Relaxed structures: Fm-3m K2SnCl6(100) on Pnma SrCO3(101)

2 cells of K2SnCl6(100) on 2 of SrCO3(101), with [010] along [010]; the film is strained by +4.0% and +3.4% in the plane and −3.4% along its normal. The learned potential PET-MAD placed the film on the substrate, for up to three pairs of terminations. DFT then relaxed up to 6 Å on each side of the interface, with the rest of the substrate held and the rest of the film rigid, and the same atoms of each slab alone.

The interface (32 C, 48 Cl, 16 K, 96 O, 8 Sn and 32 Sr atoms), relaxed in r2SCAN+rVV10:
232
Lattice="10.2148 0 0 0 10.2787 0 0 0 53.76" pbc="T T F"
O 2.699 10.059 7.174
O 4.949 10.053 7.179
O 7.807 10.059 7.174
O 10.057 10.053 7.179
C 3.825 0.295 7.495
C 8.932 0.295 7.495
Sr 1.27 1.914 7.657
Sr 6.378 1.914 7.657
O 0.164 4.204 8.002
O 2.385 4.184 8.027
O 5.272 4.204 8.002
O 7.492 4.184 8.027
O 3.827 1.422 8.156
O 8.934 1.422 8.156
C 1.277 4.77 8.277
C 6.384 4.77 8.277
Sr 1.274 8.334 8.314
Sr 6.381 8.334 8.314
O 1.282 5.925 8.885
O 6.389 5.925 8.885
O 3.829 7.765 9.013
O 8.937 7.765 9.013
Sr 3.829 5.321 9.797
Sr 8.936 5.321 9.797
C 3.829 8.764 9.818
C 8.936 8.764 9.818
O 1.277 1.886 10.091
O 6.384 1.886 10.091
O 2.717 9.291 10.198
O 4.94 9.289 10.202
O 7.824 9.291 10.198
O 10.048 9.289 10.202
C 1.278 3.012 10.724
C 6.385 3.012 10.724
Sr 3.83 1.368 10.757
Sr 8.938 1.368 10.757
O 2.391 3.546 11.074
O 7.498 3.546 11.074
O 0.164 3.553 11.062
O 5.271 3.553 11.062
O 2.717 6.633 11.951
O 4.944 6.63 11.956
O 7.825 6.633 11.951
O 10.051 6.63 11.956
C 3.831 7.151 12.336
C 8.938 7.151 12.336
Sr 1.277 8.806 12.285
Sr 6.384 8.806 12.285
O 0.158 0.875 12.822
O 2.395 0.875 12.822
O 5.266 0.875 12.822
O 7.503 0.875 12.822
O 3.831 8.241 13.027
O 8.938 8.241 13.027
Sr 1.277 4.817 13.094
Sr 6.384 4.817 13.094
C 1.277 1.408 13.195
C 6.384 1.408 13.195
O 3.831 4.31 13.877
O 8.938 4.31 13.877
O 1.277 2.426 13.988
O 6.384 2.426 13.988
C 3.831 5.328 14.669
C 8.938 5.328 14.669
Sr 3.831 1.919 14.77
Sr 8.938 1.919 14.77
O 1.277 8.774 14.837
O 6.384 8.774 14.837
O 2.712 5.861 15.042
O 4.949 5.861 15.042
O 7.82 5.861 15.042
O 10.056 5.861 15.042
C 1.277 9.864 15.528
C 6.384 9.864 15.528
Sr 3.831 8.209 15.579
Sr 8.938 8.209 15.579
O 0.158 0.116 15.903
O 2.395 0.116 15.903
O 5.266 0.116 15.903
O 7.503 0.116 15.903
O 2.712 3.217 16.798
O 4.949 3.217 16.798
O 7.82 3.217 16.798
O 10.056 3.217 16.798
Sr 1.277 5.403 17.122
Sr 6.384 5.403 17.122
C 3.831 3.748 17.173
C 8.938 3.748 17.173
O 0.158 7.751 17.659
O 2.395 7.751 17.659
O 5.266 7.751 17.659
O 7.503 7.751 17.659
Sr 1.277 1.415 17.931
Sr 6.384 1.415 17.931
O 3.831 4.838 17.864
O 8.938 4.838 17.864
C 1.277 8.283 18.032
C 6.384 8.283 18.032
O 3.831 0.907 18.714
O 8.938 0.907 18.714
O 1.277 9.302 18.825
O 6.384 9.302 18.825
C 3.831 1.925 19.506
C 8.938 1.925 19.506
Sr 3.831 8.794 19.607
Sr 8.938 8.794 19.607
O 1.277 5.37 19.674
O 6.384 5.37 19.674
O 2.712 2.458 19.879
O 4.949 2.458 19.879
O 7.82 2.458 19.879
O 10.056 2.458 19.879
Sr 3.829 4.812 20.38
Sr 8.941 4.805 20.407
C 1.277 6.453 20.377
C 6.385 6.45 20.384
O 2.392 6.98 20.749
O 0.162 6.973 20.758
O 5.272 6.977 20.76
O 7.5 6.969 20.769
O 2.722 10.083 21.608
O 10.055 10.075 21.61
O 4.948 10.031 21.714
O 7.828 10.038 21.696
Sr 1.288 1.965 21.945
C 3.829 0.318 22.016
C 8.949 0.313 22.009
Sr 6.381 1.954 21.957
O 2.376 4.339 22.449
O 5.293 4.336 22.417
O 0.152 4.313 22.511
O 7.515 4.303 22.485
O 3.83 1.432 22.661
O 8.952 1.425 22.661
C 6.402 4.842 22.837
C 1.267 4.848 22.87
Sr 1.277 8.286 22.865
Sr 6.396 8.268 22.913
O 6.392 5.839 23.648
O 1.278 5.836 23.69
O 3.833 7.652 23.742
O 8.924 7.68 23.752
Sr 3.857 5.244 24.287
Sr 8.922 5.261 24.425
C 3.839 8.754 24.437
O 6.412 1.798 24.526
O 1.288 1.915 24.492
C 8.943 8.772 24.456
O 2.764 9.424 24.575
O 10.036 9.409 24.625
O 4.952 9.184 24.923
O 7.835 9.249 24.916
Sr 8.944 1.359 25.131
C 6.403 2.972 25.109
Sr 3.859 1.352 25.19
C 1.287 3.012 25.171
O 5.279 3.538 25.32
O 7.524 3.486 25.449
O 2.403 3.577 25.466
O 0.166 3.493 25.586
K 6.41 8.62 27.113
Cl 9.112 6.608 27.157
Cl 2.164 1.152 27.741
Cl 5.64 1.294 27.702
K 1.351 4.297 27.84
Sn 3.92 1.237 29.479
Cl 3.856 3.694 29.525
Cl 6.476 6.326 29.496
Cl 4.051 9.082 29.498
Sn 8.892 6.528 29.63
Cl 9.077 4.082 29.692
Cl 8.669 8.955 29.652
Cl 1.112 6.69 29.824
Cl 5.668 1.313 31.146
Cl 2.179 1.242 31.173
Cl 8.96 1.344 32.072
K 6.455 4.134 32.063
Cl 3.816 6.449 32.058
Cl 8.782 6.509 32.082
K 6.341 8.739 32.076
K 1.146 4.046 32.222
K 0.996 8.884 32.2
Cl 1.142 1.296 34.489
Sn 8.9 1.333 34.49
Cl 6.444 1.37 34.492
Cl 8.939 3.795 34.488
Cl 3.756 4.011 34.494
Cl 6.25 6.435 34.489
Cl 1.336 6.509 34.492
Sn 3.792 6.472 34.49
Cl 3.832 8.934 34.488
Cl 8.863 9.15 34.494
Cl 3.791 1.33 36.845
Cl 8.898 6.469 36.845
Cl 8.9 1.336 36.909
K 1.235 3.905 36.875
K 6.344 3.901 36.877
Cl 3.793 6.475 36.909
K 1.236 9.041 36.877
K 6.343 9.044 36.875
Sn 3.792 1.333 39.263
Cl 6.25 1.296 39.262
Cl 1.336 1.37 39.265
Cl 3.832 3.795 39.26
Cl 8.863 4.011 39.267
Cl 1.142 6.435 39.262
Cl 6.444 6.509 39.265
Sn 8.9 6.472 39.263
Cl 8.939 8.934 39.26
Cl 3.756 9.15 39.267
K 6.338 3.908 41.577
K 1.231 9.047 41.577
Cl 3.79 1.335 41.688
Cl 8.908 1.338 41.688
K 1.23 3.901 41.729
Cl 3.8 6.477 41.688
Cl 8.898 6.475 41.688
K 6.338 9.04 41.729
Cl 1.139 1.295 44.081
Sn 8.899 1.33 44.118
Cl 6.446 1.364 44.067
Cl 8.899 3.784 44.084
Cl 3.793 4.014 44.069
Cl 6.246 6.434 44.081
Cl 1.339 6.504 44.067
Sn 3.792 6.469 44.118
Cl 3.792 8.923 44.084
Cl 8.901 9.154 44.069
K 6.337 3.894 45.894
K 1.229 9.034 45.894
Cl 8.891 1.322 46.557
Cl 3.784 6.461 46.557

The strained slab of Fm-3m K2SnCl6(100) alone (48 Cl, 16 K and 8 Sn atoms), relaxed in r2SCAN+rVV10:
72
Lattice="10.2148 0 0 0 10.2787 0 0 0 33.6" pbc="T T F"
Cl 3.942 1.174 7.121
Cl 9.077 6.301 7.126
K 1.16 4.001 7.796
K 6.256 9.13 7.781
Cl 8.92 8.934 9.435
Cl 1.352 1.362 9.472
Cl 3.818 3.79 9.457
Cl 6.461 6.493 9.457
Sn 3.798 1.34 9.551
Sn 8.908 6.487 9.555
Cl 6.252 1.302 9.719
Cl 1.144 6.458 9.742
Cl 3.798 9.165 9.732
Cl 8.916 4.035 9.758
K 6.321 3.966 11.911
K 1.205 9.105 11.916
Cl 8.936 1.3 11.986
Cl 3.688 1.461 11.978
Cl 3.831 6.439 11.987
Cl 8.783 6.633 11.979
K 1.266 3.942 12.117
K 6.354 9.057 12.101
Cl 1.157 1.297 14.412
Sn 8.915 1.334 14.413
Cl 6.458 1.371 14.415
Cl 8.954 3.795 14.41
Cl 3.771 4.012 14.417
Cl 6.264 6.436 14.412
Cl 1.351 6.51 14.415
Sn 3.807 6.473 14.413
Cl 3.847 8.935 14.41
Cl 8.878 9.151 14.417
Cl 3.805 1.331 16.768
Cl 8.915 1.337 16.831
K 1.25 3.906 16.797
K 6.358 3.902 16.8
Cl 3.808 6.476 16.831
Cl 8.913 6.47 16.768
K 1.251 9.041 16.8
K 6.357 9.045 16.797
Sn 3.807 1.334 19.186
Cl 6.264 1.297 19.184
Cl 1.351 1.371 19.187
Cl 3.847 3.795 19.183
Cl 8.878 4.012 19.189
Cl 1.157 6.436 19.184
Cl 6.458 6.51 19.187
Sn 8.915 6.473 19.186
Cl 8.954 8.935 19.183
Cl 3.771 9.151 19.189
K 6.353 3.909 21.5
K 1.246 9.048 21.5
Cl 3.805 1.336 21.61
Cl 8.922 1.339 21.61
Cl 3.815 6.478 21.61
Cl 8.912 6.476 21.61
K 1.245 3.902 21.652
K 6.353 9.041 21.652
Cl 1.153 1.296 24.004
Sn 8.914 1.331 24.041
Cl 6.461 1.365 23.989
Cl 8.914 3.785 24.006
Cl 3.808 4.015 23.991
Cl 6.261 6.435 24.004
Cl 1.353 6.505 23.989
Sn 3.807 6.47 24.041
Cl 3.807 8.924 24.006
Cl 8.915 9.155 23.991
K 6.351 3.895 25.817
K 1.244 9.034 25.817
Cl 8.906 1.323 26.479
Cl 3.798 6.462 26.479
